Relaxed structures: Fm-3m CaF2(110) on P-4m2 HgCdTe2(112) [zincblende (110)]

3 cells of CaF2(110) on 1 of HgCdTe2(112), with [1-1-2] along [1-10]; the film is strained by −1.7% and −1.9% in the plane and +1.7% along its normal. The learned potential PET-MAD placed the film on the substrate, for up to three pairs of terminations. DFT then relaxed up to 6 Å on each side of the interface, with the rest of the substrate held and the rest of the film rigid, and the same atoms of each slab alone.

The interface (30 Ca, 10 Cd, 60 F, 10 Hg and 20 Te atoms), relaxed in r2SCAN+rVV10:
130
Lattice="6.518 0 0 0 9.2441 0 0 0 56" pbc="T T F"
Te 4.724 2.278 7.132
Te 4.772 6.883 7.087
Cd 6.079 4.57 7.933
Hg 6.069 9.223 7.906
Hg 3.407 6.884 9.527
Cd 3.315 2.249 9.572
Te 1.703 4.575 9.685
Te 1.679 9.176 9.682
Te 4.888 2.227 11.949
Hg 0 4.543 11.954
Te 4.888 6.859 11.959
Cd 0 9.165 11.954
Hg 3.259 2.245 14.265
Te 1.629 4.561 14.27
Cd 3.259 6.867 14.265
Te 1.629 9.173 14.26
Te 4.888 2.263 16.581
Cd 0 4.569 16.576
Te 4.888 6.875 16.571
Hg 0 9.191 16.576
Cd 3.259 2.272 18.887
Te 1.629 4.578 18.882
Hg 3.259 6.894 18.887
Te 1.629 9.21 18.892
Te 4.888 2.28 21.193
Hg 0 4.596 21.198
Te 4.888 6.912 21.203
Cd 0 9.218 21.198
Hg 3.259 2.298 23.509
Te 1.629 4.614 23.514
Cd 3.259 6.92 23.509
Te 1.629 9.226 23.504
Te 4.932 2.254 25.757
Cd 6.47 4.592 25.818
Te 4.978 6.988 25.762
Hg 0.205 0.058 25.965
Hg 2.853 6.983 27.532
Cd 3.096 2.35 27.85
Te 1.514 4.631 28.178
Te 1.556 0.015 28.407
F 4.539 2.588 29.459
Ca 4.411 1.584 31.336
F 4.376 8.591 31.267
F 0.051 0.95 31.425
Ca 1.877 4.877 31.353
F 6.272 5.593 31.383
F 2.049 7.074 31.363
Ca 6.509 7.935 31.402
F 2.484 2.769 31.543
F 5.352 2.651 33.146
F 3.291 5.476 33.106
Ca 1.149 1.785 33.199
Ca 3.257 7.878 33.167
F 3.305 0.916 33.277
F 1.044 4.12 33.331
F 5.443 7.194 33.343
F 1.098 8.682 33.3
Ca 5.455 4.913 33.381
F 0.035 1.067 35.161
Ca 4.367 1.765 35.18
F 2.204 2.542 35.188
F 4.383 4.105 35.237
Ca 2.206 4.848 35.217
F 2.247 7.135 35.162
Ca 0.036 7.976 35.225
F 4.367 8.709 35.229
F 0.03 5.652 35.25
F 3.307 1.021 37.148
Ca 1.121 1.785 37.149
F 5.454 2.548 37.148
F 1.134 4.103 37.148
Ca 5.466 4.866 37.149
F 3.281 5.629 37.148
F 5.48 7.184 37.148
Ca 3.294 7.947 37.149
F 1.109 8.71 37.148
F 0.048 1.021 39.099
Ca 4.38 1.785 39.1
F 2.195 2.548 39.1
F 4.393 4.103 39.099
Ca 2.207 4.866 39.1
F 0.022 5.629 39.1
F 2.221 7.184 39.099
Ca 0.035 7.947 39.1
F 4.368 8.71 39.1
F 3.307 1.021 41.051
Ca 1.121 1.785 41.052
F 5.454 2.548 41.051
F 1.134 4.103 41.051
Ca 5.466 4.866 41.052
F 3.281 5.629 41.051
F 5.48 7.184 41.051
Ca 3.294 7.947 41.052
F 1.109 8.71 41.051
F 0.048 1.021 43.002
Ca 4.38 1.785 43.004
F 2.195 2.548 43.003
F 4.393 4.103 43.002
Ca 2.207 4.866 43.004
F 0.022 5.629 43.003
F 2.221 7.184 43.002
Ca 0.035 7.947 43.004
F 4.368 8.71 43.003
Ca 1.123 1.786 44.934
Ca 5.468 4.867 44.934
Ca 3.296 7.948 44.934
F 3.312 1.024 44.964
F 5.456 2.547 44.963
F 1.14 4.106 44.964
F 3.283 5.629 44.963
F 5.485 7.187 44.964
F 1.111 8.71 44.963
F 0.046 1.019 46.885
F 2.204 2.551 46.882
F 4.391 4.1 46.885
F 0.031 5.632 46.882
F 2.218 7.182 46.885
F 4.376 8.713 46.882
Ca 4.383 1.786 46.98
Ca 2.21 4.867 46.98
Ca 0.038 7.949 46.98
Ca 1.127 1.786 48.696
Ca 5.473 4.867 48.696
Ca 3.3 7.949 48.696
F 3.268 0.989 48.877
F 5.51 2.584 48.878
F 1.095 4.07 48.877
F 3.338 5.666 48.878
F 5.441 7.152 48.877
F 1.165 8.747 48.878

The strained slab of Fm-3m CaF2(110) alone (30 Ca and 60 F atoms), relaxed in r2SCAN+rVV10:
90
Lattice="6.518 0 0 0 9.2441 0 0 0 30.72" pbc="T T F"
F 0.006 0.993 6.585
F 2.244 2.585 6.583
F 4.352 4.075 6.584
F 0.071 5.666 6.583
F 2.18 7.156 6.583
F 4.417 8.748 6.582
Ca 4.384 1.789 6.748
Ca 2.211 4.87 6.748
Ca 0.039 7.952 6.748
Ca 1.125 1.789 8.472
Ca 5.47 4.871 8.472
Ca 3.298 7.952 8.471
F 3.305 1.023 8.565
F 5.463 2.556 8.565
F 1.132 4.104 8.565
F 3.29 5.638 8.565
F 5.477 7.186 8.565
F 1.118 8.719 8.565
F 0.052 1.028 10.482
Ca 4.383 1.79 10.512
F 2.198 2.553 10.482
F 4.397 4.109 10.482
Ca 2.211 4.872 10.512
F 0.025 5.635 10.482
F 2.224 7.191 10.482
Ca 0.038 7.953 10.512
F 4.371 8.716 10.482
F 3.31 1.028 12.434
Ca 1.123 1.792 12.436
F 5.457 2.554 12.435
F 1.137 4.109 12.434
Ca 5.469 4.873 12.436
F 3.284 5.636 12.435
F 5.482 7.191 12.434
Ca 3.296 7.954 12.436
F 1.111 8.717 12.435
F 0.051 1.028 14.386
Ca 4.383 1.792 14.387
F 2.198 2.554 14.386
F 4.396 4.109 14.386
Ca 2.21 4.873 14.387
F 0.025 5.636 14.386
F 2.223 7.191 14.386
Ca 0.037 7.954 14.387
F 4.37 8.717 14.386
F 3.31 1.028 16.338
Ca 1.123 1.792 16.339
F 5.457 2.554 16.338
F 1.137 4.109 16.338
Ca 5.469 4.873 16.339
F 3.284 5.636 16.338
F 5.482 7.191 16.338
Ca 3.296 7.954 16.339
F 1.111 8.717 16.338
F 0.051 1.028 18.289
Ca 4.383 1.792 18.29
F 2.198 2.554 18.29
F 4.396 4.109 18.289
Ca 2.21 4.873 18.29
F 0.025 5.636 18.29
F 2.223 7.191 18.289
Ca 0.037 7.954 18.29
F 4.37 8.717 18.29
Ca 1.126 1.792 20.221
F 5.458 2.554 20.25
Ca 5.471 4.874 20.221
F 3.286 5.635 20.25
Ca 3.298 7.955 20.221
F 1.113 8.717 20.25
F 3.315 1.031 20.25
F 1.143 4.112 20.25
F 5.488 7.194 20.25
F 0.048 1.026 22.172
F 2.206 2.558 22.169
F 4.394 4.107 22.172
F 0.034 5.639 22.169
F 2.221 7.188 22.172
F 4.379 8.72 22.169
Ca 4.386 1.793 22.267
Ca 2.213 4.874 22.267
Ca 0.04 7.955 22.267
Ca 1.13 1.793 23.983
Ca 5.475 4.874 23.983
Ca 3.303 7.955 23.983
F 3.271 0.996 24.164
F 5.513 2.591 24.165
F 1.098 4.077 24.164
F 3.34 5.672 24.165
F 5.443 7.159 24.164
F 1.167 8.754 24.165
